Relaxed point defects in DyTaO4 (C2/c)

Each is one defect in a periodic cell, named by the atoms that it adds and removes. Nearby atoms may have rearranged, and its site needn't be the most stable one. Unless it was free, the lattice is the bulk crystal's, which may come from another functional.

One O vacancy (Dy10O39Ta10, charge +2), loosely relaxed in r2SCAN:
59
Lattice="7.1812 5.4729 3.8276 7.1812 -5.4729 3.8276 3.1009 5.4729 -7.6693" pbc="T T T"
O 3.94 5.126 -6.557
O 5.512 3.185 -5.117
O 5.884 5.824 -4.903
Ta 4.109 4.379 -4.769
Dy 7.59 4.064 -4.74
O 2.694 3.181 -4.486
O 10.939 7.707 -3.265
O 7.36 2.318 -3.213
Ta 9.422 6.68 -2.974
Ta 5.956 1.118 -2.944
Dy 9.464 1.45 -2.872
O 7.614 5.183 -2.738
O 4.588 2.326 -2.573
O 11.565 2.366 -2.545
O 8.001 7.802 -2.533
O 9.923 5.769 -1.397
O 9.193 3.173 -1.291
O 6.107 0.365 -1.16
Dy 7.795 -1.385 -1.116
Ta 7.787 4.347 -0.996
Ta 14.783 4.309 -1.003
Dy 4.293 4.01 -0.922
O 12.908 5.778 -0.886
O 2.53 0.329 -0.792
O 9.513 0.39 -0.816
Dy 11.279 3.925 -0.817
O 6.007 5.878 -0.77
O 6.386 3.203 -0.585
O 13.383 3.152 -0.59
O 4.07 2.338 0.694
O 11.004 2.275 0.702
O 8.096 5.245 0.693
O 14.966 5.161 0.724
O 7.567 -2.935 0.904
O 4.509 -0.312 0.858
O 7.777 -0.316 0.867
O 11.38 -0.333 0.893
Dy 6.158 1.444 0.939
Dy 9.74 6.896 0.898
Ta 2.66 1.135 0.978
Ta 9.603 1.055 1
Dy 13.099 1.436 0.996
O 11.305 5.129 1.103
O 8.251 2.299 1.302
Ta 7.954 -1.414 2.404
O 9.492 -2.448 2.513
O 5.924 3.102 2.622
O 12.908 3.182 2.584
O 9.455 0.128 2.826
Dy 8.049 4.028 2.863
Ta 11.511 4.393 2.904
O 6.394 0.229 3.028
O 10.14 3.151 3.226
O 6.598 -2.29 3.325
Ta 13.361 1.161 4.818
Dy 9.923 1.52 4.817
O 11.541 -0.303 4.924
O 11.973 2.337 5.191
O 13.578 0.308 6.511

One Dy vacancy (Dy9O40Ta10, charge -3), loosely relaxed in r2SCAN:
59
Lattice="7.1812 5.4729 3.8276 7.1812 -5.4729 3.8276 3.1009 5.4729 -7.6693" pbc="T T T"
O 4.119 5.075 -6.57
O 5.523 3.158 -5.141
O 5.96 5.847 -4.913
Dy 7.62 3.992 -4.764
Ta 4.132 4.376 -4.786
O 2.759 3.128 -4.495
O 10.854 7.779 -3.257
O 7.285 2.423 -3.161
O 11.242 5.141 -3.06
O 4.393 5.1 -2.993
Ta 6.06 1.119 -2.895
Ta 9.458 6.595 -2.886
O 7.675 5.141 -2.714
O 11.632 2.423 -2.609
O 4.573 2.246 -2.503
O 8.062 7.78 -2.517
O 6.129 0.359 -1.076
O 9.234 3.182 -1.077
O 9.668 5.826 -1.124
Dy 7.85 -1.389 -0.988
Dy 4.318 3.998 -0.966
Dy 11.297 3.993 -1.009
Ta 14.786 4.376 -0.987
O 2.506 0.36 -0.855
Ta 7.834 4.32 -0.943
O 12.958 5.847 -0.861
O 5.965 5.829 -0.792
O 9.555 0.225 -0.737
O 13.395 3.158 -0.633
O 6.397 3.187 -0.549
O 4.062 2.247 0.573
O 11.099 2.28 0.628
O 4.496 -0.382 0.826
O 8.026 5.136 0.806
O 14.797 5.074 0.797
Ta 9.651 1.137 0.925
Dy 9.695 6.896 0.932
Ta 2.575 1.121 0.964
Dy 6.122 1.423 0.965
Dy 13.162 1.437 0.966
O 7.793 -0.336 1.089
O 11.321 5.09 1.07
O 8.226 2.282 1.341
O 9.42 -2.285 2.445
O 12.909 3.187 2.534
O 5.878 3.128 2.563
O 9.851 0.356 2.69
Ta 7.983 -1.151 2.837
Dy 7.969 4.083 2.884
Ta 11.499 4.375 2.862
O 6.583 -2.291 2.972
O 6.149 0.351 3.021
O 10.09 3.187 3.189
O 14.772 2.281 4.383
Ta 13.346 1.138 4.799
Dy 9.835 1.437 4.759
O 11.424 -0.374 4.89
O 11.898 2.279 5.097
O 13.444 0.224 6.46

One Ta vacancy (Dy10O40Ta9, charge -5), relaxed in r2SCAN:
59
Lattice="7.1812 5.4729 3.8276 7.1812 -5.4729 3.8276 3.1009 5.4729 -7.6693" pbc="T T T"
O 4.051 5.287 -6.613
Ta 3.996 4.078 -5.084
O 6.11 5.965 -4.986
O 5.659 3.256 -4.935
Dy 7.725 4.132 -4.758
O 2.563 3.072 -4.399
O 7.385 2.349 -3.211
O 11.509 5.108 -3.012
Ta 5.964 1.198 -2.89
Dy 9.456 1.449 -2.884
O 7.852 8.252 -2.937
O 7.403 5.108 -2.755
O 11.066 8.255 -2.831
O 11.527 2.35 -2.555
O 4.497 2.279 -2.476
O 9.166 3.136 -1.375
O 6.098 0.345 -1.102
Dy 7.756 -1.494 -1.013
O 9.482 0.238 -0.971
Dy 4.316 4.036 -0.962
Dy 11.189 4.132 -1.01
Ta 7.88 4.475 -1.033
O 9.473 5.637 -0.88
O 2.536 0.345 -0.823
O 13.256 3.255 -0.833
O 12.8 5.967 -0.783
Ta 14.921 4.074 -0.683
O 6.462 3.203 -0.616
O 11.08 2.218 0.495
O 4.135 2.278 0.551
O 11.361 -0.479 0.653
O 4.518 -0.374 0.804
O 14.862 5.286 0.845
Ta 9.751 0.929 0.867
Dy 6.275 1.425 0.942
Dy 13.231 1.493 0.867
O 7.774 5.093 0.902
O 8.039 -0.381 1
Ta 2.666 1.199 0.964
Dy 9.538 6.897 0.959
O 11.296 5.101 1.097
O 8.399 2.219 1.302
O 9.35 -2.27 2.517
O 6.073 3.07 2.474
O 12.856 3.161 2.506
O 9.941 0.378 2.732
O 6.34 0.163 2.78
Ta 7.934 -0.996 2.935
Dy 8.059 3.977 2.915
Ta 11.498 4.386 2.864
O 13.051 0.379 2.997
O 10.141 3.16 3.221
O 6.648 -2.337 3.276
O 14.595 2.218 4.427
Ta 13.242 0.927 4.863
Dy 9.761 1.492 4.862
O 11.634 -0.481 5.076
O 11.913 2.216 5.236
O 13.513 0.237 6.701

One Ta vacancy (Dy10O40Ta9, charge -4, atomic moments summing to 0.8 μB), loosely relaxed in r2SCAN:
59
Lattice="7.1812 5.4729 3.8276 7.1812 -5.4729 3.8276 3.1009 5.4729 -7.6693" pbc="T T T"
O 4.04 5.246 -6.611
O 5.631 3.253 -5.034
Ta 4.008 4.166 -4.984
O 6.079 5.94 -4.979
Dy 7.717 4.121 -4.765
O 2.592 3.093 -4.407
O 7.369 2.331 -3.232
O 4.223 5.008 -3.166
O 11.518 5.088 -3.019
Ta 5.965 1.167 -2.882
Dy 9.456 1.442 -2.884
O 7.901 8.219 -2.906
O 11.014 8.221 -2.861
O 7.393 5.088 -2.749
O 4.514 2.285 -2.499
O 11.543 2.331 -2.535
O 9.166 3.117 -1.372
O 6.109 0.337 -1.089
Dy 7.77 -1.466 -0.988
Dy 4.316 4.02 -0.963
Dy 11.197 4.12 -1.003
Ta 7.887 4.457 -1.034
O 9.505 0.262 -0.945
O 9.484 5.62 -0.879
O 2.524 0.338 -0.836
Ta 14.908 4.161 -0.782
O 12.83 5.942 -0.789
O 13.283 3.252 -0.736
O 6.455 3.206 -0.605
O 11.076 2.229 0.522
O 4.117 2.285 0.576
O 4.495 -0.366 0.798
O 14.873 5.246 0.842
Ta 9.717 0.981 0.897
Dy 13.212 1.457 0.882
O 7.77 5.108 0.89
Dy 9.57 6.894 0.946
O 8.045 -0.366 1.011
Ta 2.665 1.168 0.956
Dy 6.243 1.421 0.954
O 11.318 5.107 1.104
O 8.367 2.246 1.306
O 9.358 -2.267 2.507
O 6.043 3.09 2.482
O 12.876 3.16 2.499
O 9.962 0.386 2.725
O 6.328 0.146 2.779
Ta 7.926 -1.016 2.934
Dy 8.045 4.008 2.887
Ta 11.497 4.368 2.865
O 13.031 0.387 3.006
O 10.12 3.159 3.231
O 6.647 -2.356 3.273
O 14.627 2.246 4.423
Ta 13.277 0.981 4.833
Dy 9.784 1.454 4.848
O 11.59 -0.467 5.07
O 11.918 2.228 5.21
O 13.49 0.26 6.674

One Ta vacancy (Dy10O40Ta9, charge -6, atomic moments summing to 0.7 μB), loosely relaxed in r2SCAN:
59
Lattice="7.1812 5.4729 3.8276 7.1812 -5.4729 3.8276 3.1009 5.4729 -7.6693" pbc="T T T"
O 4.14 5.314 -6.62
Ta 3.916 4.069 -5.114
O 5.644 3.296 -5.001
O 6.198 6.026 -4.968
Dy 7.697 4.135 -4.757
O 2.529 3.031 -4.37
O 7.379 2.356 -3.233
O 11.511 5.097 -3.028
Ta 5.946 1.211 -2.911
Dy 9.457 1.431 -2.884
O 7.838 8.195 -2.903
O 11.077 8.198 -2.863
O 7.401 5.097 -2.741
O 4.481 2.29 -2.462
O 11.534 2.357 -2.534
O 9.172 3.127 -1.383
Dy 7.778 -1.497 -1.066
O 6.056 0.367 -1.105
O 9.47 0.236 -0.985
Dy 4.315 4.032 -0.963
Dy 11.217 4.134 -1.011
Ta 7.891 4.465 -1.027
O 9.475 5.626 -0.874
O 2.579 0.369 -0.821
O 13.271 3.295 -0.767
O 12.714 6.028 -0.801
Ta 14.999 4.067 -0.654
O 6.467 3.2 -0.623
O 11.075 2.214 0.487
O 4.151 2.291 0.539
O 11.348 -0.48 0.638
O 4.524 -0.375 0.813
Ta 9.755 0.92 0.864
Dy 6.279 1.409 0.933
Dy 13.226 1.503 0.878
O 7.772 5.08 0.909
O 14.774 5.313 0.851
O 8.043 -0.393 0.991
Ta 2.684 1.211 0.985
Dy 9.534 6.881 0.967
O 11.29 5.099 1.088
O 8.407 2.208 1.283
O 6.105 3.029 2.445
O 9.346 -2.273 2.524
O 12.853 3.174 2.515
O 9.951 0.377 2.727
O 6.337 0.152 2.775
Ta 7.922 -1.008 2.927
Ta 11.497 4.409 2.864
O 13.043 0.376 3.003
Dy 8.035 3.976 2.967
O 10.142 3.174 3.214
O 6.642 -2.346 3.286
O 14.586 2.207 4.446
Ta 13.238 0.919 4.866
Dy 9.766 1.503 4.852
O 11.647 -0.483 5.092
O 11.918 2.212 5.244
O 13.527 0.235 6.714

One interstitial O atom (Dy10O41Ta10, charge -2), loosely relaxed in r2SCAN:
61
Lattice="7.1812 5.4729 3.8276 7.1812 -5.4729 3.8276 3.1009 5.4729 -7.6693" pbc="T T T"
O 3.869 5.181 -6.541
O 5.501 3.178 -5.078
O 5.931 5.812 -4.991
Dy 7.595 4.085 -4.853
Ta 4.14 4.418 -4.772
O 2.786 3.181 -4.412
O 7.372 2.334 -3.264
O 10.79 7.76 -3.24
O 11.172 5.125 -3.047
Ta 6.025 1.131 -2.87
Ta 9.415 6.567 -2.91
Dy 9.477 1.482 -2.832
O 7.598 5.154 -2.764
O 11.591 2.371 -2.67
O 8.07 7.797 -2.553
O 4.57 2.225 -2.475
O 9.171 3.232 -1.388
O 6.4 0.479 -1.134
O 9.599 5.828 -1.094
Dy 7.924 -1.363 -0.959
Dy 11.304 4.059 -1.019
Ta 7.795 4.418 -0.974
Ta 14.792 4.393 -1.001
Dy 4.301 4.029 -0.947
O 2.339 0.442 -0.845
O 6.068 5.83 -0.799
O 12.956 5.812 -0.82
O 9.509 0.346 -0.748
O 13.421 3.197 -0.658
O 6.418 3.212 -0.604
O 11.108 2.186 0.044
O 4.098 2.294 0.59
O 4.56 -0.347 0.689
O 15.034 5.146 0.763
O 7.979 5.152 0.824
O 11.528 -0.346 0.869
Ta 2.67 1.126 0.893
Dy 6.214 1.425 0.911
Dy 13.057 1.542 1.013
Dy 9.671 6.879 0.959
O 7.783 -0.35 1.111
Ta 9.821 1.187 1.061
O 11.28 4.939 1.211
O 8.368 2.332 1.356
O 11.107 2.035 2.39
O 9.42 -2.347 2.486
O 5.898 3.208 2.467
O 13.142 3.271 2.553
Ta 8.019 -1.158 2.833
O 9.691 0.148 2.777
Ta 11.448 4.024 2.9
Dy 7.932 4.113 2.898
O 6.104 0.371 2.97
O 6.559 -2.301 3.197
O 9.813 3.485 3.708
O 14.795 2.331 4.478
Dy 9.841 1.478 4.664
Ta 13.367 1.182 4.769
O 11.514 -0.291 4.896
O 11.947 2.388 5.036
O 13.489 0.413 6.538

One interstitial Dy atom (Dy11O40Ta10, charge +3), loosely relaxed in r2SCAN:
61
Lattice="7.1812 5.4729 3.8276 7.1812 -5.4729 3.8276 3.1009 5.4729 -7.6693" pbc="T T T"
O 4.024 5.122 -6.551
O 5.53 3.115 -5.055
O 5.968 5.741 -4.979
Dy 7.647 3.982 -4.846
Ta 4.128 4.34 -4.769
O 2.72 3.156 -4.485
O 7.405 2.306 -3.247
O 10.844 7.762 -3.202
O 11.25 5.092 -3.007
Ta 5.997 1.146 -2.9
Dy 9.456 1.425 -2.884
Ta 9.456 6.543 -2.885
O 7.664 5.093 -2.763
O 4.584 2.328 -2.555
O 8.069 7.763 -2.568
O 11.506 2.305 -2.522
O 9.195 3.097 -1.217
O 6.091 0.405 -1.099
O 9.603 5.773 -1.109
Dy 7.797 -1.46 -1.021
Dy 4.316 3.904 -0.965
Ta 14.786 4.34 -1.002
Ta 7.831 4.35 -0.958
O 9.431 0.27 -0.935
Dy 11.267 3.982 -0.924
O 2.54 0.404 -0.829
O 12.946 5.741 -0.792
O 6.097 5.904 -0.786
O 13.384 3.115 -0.717
O 6.41 3.197 -0.63
O 4.046 2.327 0.625
Dy 13.348 1.383 0.659
O 11.018 2.189 0.712
O 11.455 -0.331 0.829
Ta 9.444 1.067 0.795
O 14.888 5.123 0.78
O 4.526 -0.241 0.861
O 7.967 5.14 0.85
Dy 9.697 6.955 0.901
O 7.844 -0.334 1.049
Ta 2.632 1.147 0.972
Dy 6.115 1.483 0.998
O 11.287 5.233 1.036
O 8.206 2.345 1.266
O 12.808 3.319 2.424
O 9.402 -2.276 2.528
O 5.911 3.156 2.556
O 9.715 0.431 2.685
Ta 7.982 -1.122 2.857
Dy 11.496 1.667 2.862
Dy 8.014 4.012 2.919
Ta 11.496 4.688 2.862
O 6.209 0.301 3.008
O 6.618 -2.376 3.116
O 10.186 3.32 3.301
O 14.785 2.345 4.46
O 11.54 -0.33 4.897
Ta 13.548 1.066 4.932
O 11.973 2.189 5.014
Dy 9.646 1.383 5.066
O 13.561 0.269 6.663

One interstitial Dy atom (Dy11O40Ta10, charge +2, atomic moments summing to 0.9 μB), loosely relaxed in r2SCAN:
61
Lattice="7.1812 5.4729 3.8276 7.1812 -5.4729 3.8276 3.1009 5.4729 -7.6693" pbc="T T T"
O 4.02 5.12 -6.553
O 5.506 3.144 -5.047
O 5.948 5.751 -4.958
Dy 7.638 3.977 -4.842
Ta 4.117 4.38 -4.74
O 2.734 3.17 -4.459
O 7.394 2.299 -3.241
O 10.82 7.769 -3.229
O 11.217 5.09 -3.001
Ta 5.996 1.125 -2.899
Dy 9.456 1.432 -2.885
Ta 9.456 6.528 -2.885
O 7.696 5.091 -2.77
O 4.581 2.305 -2.549
O 11.518 2.299 -2.529
O 8.091 7.769 -2.542
O 9.196 3.108 -1.231
O 6.1 0.394 -1.101
O 9.609 5.782 -1.093
Dy 7.808 -1.452 -1.011
Dy 4.316 3.865 -0.964
Ta 14.796 4.38 -1.03
O 9.477 0.277 -0.918
Dy 11.275 3.978 -0.929
Ta 7.831 4.368 -0.949
O 2.532 0.394 -0.828
O 12.966 5.751 -0.811
O 6.176 5.88 -0.814
O 13.407 3.143 -0.724
O 6.419 3.192 -0.623
O 4.049 2.305 0.621
Dy 13.348 1.425 0.693
O 11.056 2.209 0.671
Ta 9.467 1.097 0.826
O 14.894 5.12 0.782
O 4.506 -0.265 0.858
O 11.45 -0.316 0.885
O 7.995 5.147 0.862
Dy 9.686 6.94 0.909
O 7.817 -0.327 1.037
Ta 2.633 1.125 0.971
Dy 6.126 1.466 0.989
O 11.307 5.208 1.041
O 8.203 2.359 1.287
O 9.394 -2.281 2.522
O 5.898 3.171 2.529
O 12.824 3.287 2.472
O 9.636 0.408 2.714
Ta 7.982 -1.106 2.847
Dy 11.497 1.565 2.862
Dy 8.004 4.021 2.91
Ta 11.497 4.623 2.863
O 6.202 0.309 2.993
O 6.617 -2.365 3.129
O 10.169 3.286 3.253
O 14.789 2.359 4.44
O 11.543 -0.316 4.841
Ta 13.524 1.096 4.9
Dy 9.642 1.425 5.036
O 11.935 2.208 5.055
O 13.517 0.277 6.645

One interstitial Ta atom (Dy10O40Ta11, charge +5), loosely relaxed in r2SCAN:
61
Lattice="7.1812 5.4729 3.8276 7.1812 -5.4729 3.8276 3.1009 5.4729 -7.6693" pbc="T T T"
O 4.048 5.094 -6.572
O 5.934 5.638 -4.981
Dy 7.634 4.048 -4.919
Ta 4.115 4.242 -4.816
O 5.527 2.905 -4.724
O 2.679 3.092 -4.526
O 10.914 7.808 -3.174
O 7.574 2.496 -3.15
O 11.328 5.077 -3.065
Dy 6.137 6.75 -3.145
Ta 6.187 1.306 -3.02
Dy 9.558 1.383 -2.908
Ta 9.449 6.656 -2.927
O 7.629 5.114 -2.769
O 11.537 2.34 -2.582
O 8.021 7.831 -2.6
O 4.473 1.77 -2.234
Ta 4.35 -0.181 -1.175
O 6.262 0.509 -1.176
O 9.313 3.003 -1.191
O 9.6 5.761 -1.228
Ta 7.936 4.239 -1.086
Dy 7.798 -1.394 -1.009
Dy 11.319 3.976 -0.951
O 9.501 0.255 -0.919
Dy 4.287 4.04 -0.92
Ta 14.823 4.253 -0.941
O 2.465 0.57 -0.825
O 13.402 3.038 -0.732
O 6.384 3.284 -0.704
O 12.916 5.686 -0.705
O 4.089 2.349 0.623
O 7.793 5.195 0.649
O 11.368 -0.479 0.771
O 4.535 -0.189 0.783
Ta 9.54 1.01 0.836
O 14.904 5.25 0.753
Dy 9.54 6.926 0.797
O 11.174 2.144 0.867
Ta 2.675 1.178 1.014
Dy 6.192 1.539 0.993
O 10.768 4.866 0.996
O 7.962 -0.273 1.125
O 8.334 2.356 1.237
O 9.419 -2.171 2.444
O 12.737 3.601 2.428
O 5.989 3.118 2.611
O 10.079 0.739 2.793
Dy 8.054 4.075 2.846
Ta 7.918 -1.191 2.881
O 12.831 0.745 2.931
Ta 11.451 2.273 2.86
O 6.558 -2.428 3.037
O 6.208 0.307 3.01
O 10.19 3.547 3.314
O 14.621 2.367 4.395
Ta 13.428 1.026 4.848
O 11.811 2.218 4.872
O 11.594 -0.384 5.005
Dy 9.652 1.286 5.085
O 13.582 0.286 6.597

One interstitial Ta atom (Dy10O40Ta11, charge +4, atomic moments summing to 0.8 μB), loosely relaxed in r2SCAN:
61
Lattice="7.1812 5.4729 3.8276 7.1812 -5.4729 3.8276 3.1009 5.4729 -7.6693" pbc="T T T"
O 4.052 5.09 -6.581
O 5.93 5.653 -4.973
Dy 7.633 4.047 -4.921
Ta 4.103 4.263 -4.806
O 5.52 2.926 -4.727
O 2.688 3.088 -4.519
O 7.572 2.489 -3.171
O 10.93 7.812 -3.186
Dy 6.152 6.788 -3.146
Ta 6.177 1.311 -3.019
O 11.287 5.089 -3.04
Dy 9.562 1.388 -2.889
Ta 9.472 6.661 -2.921
O 7.625 5.129 -2.767
O 11.55 2.329 -2.574
O 8.045 7.846 -2.611
O 4.481 1.784 -2.232
Ta 4.376 -0.278 -1.164
O 6.26 0.492 -1.179
O 9.302 3.043 -1.231
O 9.585 5.781 -1.211
Ta 7.931 4.267 -1.077
Dy 7.789 -1.394 -1.002
O 9.528 0.243 -0.91
Dy 4.286 4.012 -0.914
Dy 11.323 3.969 -0.949
Ta 14.843 4.274 -0.945
O 2.477 0.548 -0.827
O 13.424 3.066 -0.728
O 6.393 3.275 -0.706
O 12.921 5.697 -0.705
O 4.089 2.357 0.64
O 7.792 5.198 0.662
O 11.38 -0.488 0.794
O 4.525 -0.166 0.798
O 11.194 2.148 0.762
O 14.914 5.254 0.758
Dy 9.545 6.92 0.816
Ta 9.562 0.986 0.89
Ta 2.685 1.165 1.001
Dy 6.203 1.541 0.983
O 10.775 4.881 0.983
O 7.907 -0.285 1.101
O 8.35 2.343 1.26
O 9.405 -2.186 2.446
O 12.731 3.568 2.477
O 6.005 3.14 2.591
O 9.989 0.589 2.839
Ta 11.359 2.175 2.786
Dy 8.066 4.092 2.829
Ta 7.929 -1.162 2.879
O 12.809 0.72 2.926
O 6.573 -2.396 3.048
O 6.206 0.332 3.011
O 10.201 3.547 3.287
O 14.636 2.361 4.375
Ta 13.39 1.077 4.841
O 11.82 2.241 4.917
O 11.581 -0.382 5
Dy 9.689 1.298 5.071
O 13.573 0.317 6.589

O in place of one Dy atom (Dy9O41Ta10, charge +1), loosely relaxed in r2SCAN:
60
Lattice="7.1812 5.4729 3.8276 7.1812 -5.4729 3.8276 3.1009 5.4729 -7.6693" pbc="T T T"
O 4.16 5.062 -6.55
O 5.587 3.144 -5.004
O 5.939 5.871 -4.932
Dy 7.614 4.113 -4.84
Ta 4.162 4.381 -4.756
O 2.798 3.099 -4.477
O 10.842 7.753 -3.206
O 11.187 5.114 -3.059
O 7.426 2.366 -3.003
Ta 5.864 0.872 -2.867
Ta 9.453 6.541 -2.888
O 7.591 5.187 -2.76
O 11.588 2.423 -2.665
O 4.66 2.271 -2.529
O 8.088 7.774 -2.529
O 8.619 2.034 -2.384
O 9.014 3.078 -1.62
O 6.131 0.299 -1.054
Dy 11.348 3.955 -1.074
O 9.546 5.626 -1.104
Dy 7.859 -1.435 -0.995
Ta 14.826 4.382 -1.017
O 2.571 0.319 -0.858
Dy 4.29 4.01 -0.944
Ta 7.62 4.62 -0.888
O 12.914 5.784 -0.901
O 9.571 0.184 -0.735
O 13.414 3.155 -0.685
O 6.085 5.858 -0.745
O 6.444 3.212 -0.607
O 11.006 2.318 0.51
O 4.074 2.271 0.583
O 4.505 -0.373 0.832
O 14.744 5.108 0.781
O 11.561 -0.325 0.864
Ta 2.575 1.134 0.947
Dy 13.142 1.494 0.916
O 8.002 5.186 0.899
Dy 9.681 6.91 0.948
Ta 9.656 1.071 0.97
Dy 6.155 1.444 0.956
O 7.86 -0.317 1.107
O 11.435 5.111 1.077
O 8.28 2.325 1.198
O 9.428 -2.321 2.463
O 5.924 3.155 2.532
O 12.88 3.152 2.526
O 9.847 0.324 2.745
Ta 7.976 -1.186 2.842
O 6.545 -2.324 2.897
Dy 7.978 4.078 2.93
Ta 11.475 4.323 2.926
O 6.162 0.357 3.004
O 10.065 3.136 3.172
O 14.791 2.306 4.399
Dy 9.818 1.427 4.764
O 11.52 -0.309 4.89
Ta 13.336 1.243 4.936
O 11.856 2.349 5.08
O 13.422 0.291 6.565

O in place of one Dy atom (Dy9O41Ta10, charge -1), loosely relaxed in r2SCAN:
60
Lattice="7.1812 5.4729 3.8276 7.1812 -5.4729 3.8276 3.1009 5.4729 -7.6693" pbc="T T T"
O 4.175 5.018 -6.55
O 5.588 3.127 -4.996
O 5.955 5.863 -4.923
Dy 7.623 4.078 -4.813
Ta 4.166 4.365 -4.751
O 2.809 3.081 -4.492
O 10.853 7.746 -3.24
O 7.403 2.378 -3.134
O 11.2 5.109 -3.068
Ta 5.926 0.976 -2.877
Ta 9.449 6.566 -2.893
O 7.561 5.22 -2.75
O 11.609 2.407 -2.648
O 4.626 2.267 -2.493
O 8.083 7.792 -2.53
O 8.524 1.992 -2.246
O 9.014 3.212 -1.593
O 6.116 0.332 -1.072
Dy 11.308 3.951 -1.066
O 9.573 5.683 -1.123
Dy 7.884 -1.416 -0.995
Ta 14.808 4.366 -0.997
O 2.554 0.334 -0.86
Dy 4.291 4.012 -0.931
Ta 7.655 4.569 -0.906
O 12.89 5.813 -0.872
O 9.592 0.175 -0.717
O 13.391 3.164 -0.662
O 6.051 5.857 -0.722
O 6.429 3.219 -0.591
O 11.017 2.312 0.528
O 4.078 2.254 0.578
O 4.505 -0.382 0.827
O 14.757 5.096 0.786
O 11.585 -0.344 0.873
Dy 13.139 1.491 0.937
O 8.06 5.15 0.864
Dy 9.701 6.899 0.938
Ta 2.585 1.121 0.953
Ta 9.66 1.078 0.955
Dy 6.153 1.438 0.96
O 7.821 -0.331 1.099
O 11.413 5.12 1.069
O 8.262 2.294 1.244
O 9.432 -2.306 2.446
O 5.908 3.141 2.544
O 12.901 3.176 2.531
O 9.847 0.33 2.735
O 6.564 -2.341 2.849
Ta 7.98 -1.186 2.829
Dy 7.983 4.068 2.91
Ta 11.487 4.347 2.893
O 6.144 0.347 3.016
O 10.08 3.156 3.174
O 14.814 2.288 4.369
Dy 9.821 1.433 4.772
O 11.455 -0.334 4.913
Ta 13.347 1.248 4.915
O 11.852 2.332 5.078
O 13.45 0.259 6.512

O in place of one Dy atom (Dy9O41Ta10, charge -3), loosely relaxed in r2SCAN:
60
Lattice="7.1812 5.4729 3.8276 7.1812 -5.4729 3.8276 3.1009 5.4729 -7.6693" pbc="T T T"
O 4.137 5.06 -6.558
O 5.587 3.127 -5.213
O 6.054 5.865 -4.974
Dy 7.671 4.046 -4.879
Ta 4.207 4.328 -4.771
O 2.806 3.112 -4.474
O 7.171 2.464 -3.359
O 10.875 7.76 -3.238
O 11.298 5.131 -3.119
O 4.699 4.932 -3.033
Ta 5.973 0.994 -2.867
Ta 9.51 6.542 -2.877
O 7.767 5.063 -2.716
O 11.589 2.382 -2.58
O 4.576 2.197 -2.504
O 8.135 7.738 -2.48
O 8.129 2.465 -2.224
O 6.107 0.33 -1.068
O 9.72 5.713 -1.129
Dy 7.913 -1.385 -0.986
Dy 4.307 4.018 -1.014
Dy 11.371 3.952 -1.024
Ta 7.859 4.175 -0.97
Ta 14.792 4.425 -1.008
O 2.504 0.328 -0.897
O 12.957 5.833 -0.883
O 6.027 5.793 -0.83
O 9.654 0.227 -0.617
O 13.444 3.171 -0.629
O 9.375 3.147 -0.471
O 6.336 3.209 -0.488
O 4.017 2.242 0.53
O 11.29 2.237 0.711
O 4.488 -0.412 0.769
O 7.979 5.123 0.799
O 14.798 5.112 0.808
Ta 2.549 1.105 0.926
Ta 9.628 1.392 0.862
Dy 13.27 1.369 0.945
Dy 9.674 6.845 0.91
O 7.696 -0.333 1.025
Dy 6.069 1.436 0.981
O 11.452 5.089 1.056
O 8.072 2.259 1.498
O 9.42 -2.282 2.401
O 9.883 0.393 2.531
O 12.992 3.174 2.548
O 5.843 3.152 2.579
Ta 8.002 -1.115 2.75
Ta 11.542 4.297 2.843
O 6.611 -2.263 2.938
Dy 7.936 4.091 2.882
O 6.142 0.372 3.011
O 10.085 3.149 3.094
O 14.813 2.275 4.367
Ta 13.396 1.109 4.745
Dy 9.867 1.428 4.682
O 11.415 -0.372 4.848
O 11.942 2.275 5.007
O 13.417 0.25 6.454

O in place of one Dy atom (Dy9O41Ta10, charge -5), loosely relaxed in r2SCAN:
60
Lattice="7.1812 5.4729 3.8276 7.1812 -5.4729 3.8276 3.1009 5.4729 -7.6693" pbc="T T T"
O 4.137 4.998 -6.577
O 5.602 3.129 -5.132
O 5.977 5.854 -4.944
Ta 4.223 4.341 -4.756
Dy 7.75 3.904 -4.6
O 2.835 3.13 -4.442
O 11.454 5.128 -3.167
O 10.779 7.629 -3.236
O 7.334 2.309 -3.129
O 4.574 5.006 -3.002
Ta 6.048 1.044 -2.891
Ta 9.434 6.321 -2.857
O 11.578 2.329 -2.654
O 7.348 5.226 -2.666
O 9.317 4.154 -2.586
O 4.609 2.21 -2.484
O 8.132 7.673 -2.51
O 6.144 0.318 -1.071
Dy 11.165 3.903 -1.134
Dy 7.945 -1.447 -1.035
Dy 4.367 4.038 -0.99
Ta 7.941 4.259 -1.009
Ta 14.696 4.34 -1.04
O 9.751 5.832 -0.994
O 2.486 0.309 -0.871
O 12.929 5.834 -0.862
O 9.621 0.207 -0.723
O 13.323 3.124 -0.672
O 6.442 3.191 -0.597
O 9.189 2.914 -0.536
O 4.033 2.204 0.514
O 11.158 2.265 0.709
O 4.48 -0.434 0.82
Ta 9.558 1.303 0.83
O 14.774 4.998 0.776
O 8.023 5.094 0.777
Ta 2.569 1.061 0.945
O 7.794 -0.35 1.009
Dy 6.067 1.376 0.957
Dy 13.171 1.453 0.993
Dy 9.745 6.859 0.961
O 11.369 5.049 1.09
O 8.043 2.193 1.561
O 9.467 -2.259 2.408
O 9.888 0.405 2.535
O 5.777 3.094 2.518
O 12.961 3.169 2.593
O 6.696 -2.434 2.658
Ta 8.014 -1.147 2.75
Dy 7.877 4.01 2.891
Ta 11.506 4.312 2.869
O 6.147 0.231 2.96
O 13.051 0.409 3.159
O 10.054 3.165 3.164
O 14.906 2.246 4.26
Dy 9.816 1.41 4.703
Ta 13.427 1.232 4.829
O 11.247 -0.472 4.866
O 11.878 2.241 5.089
O 13.398 0.176 6.417
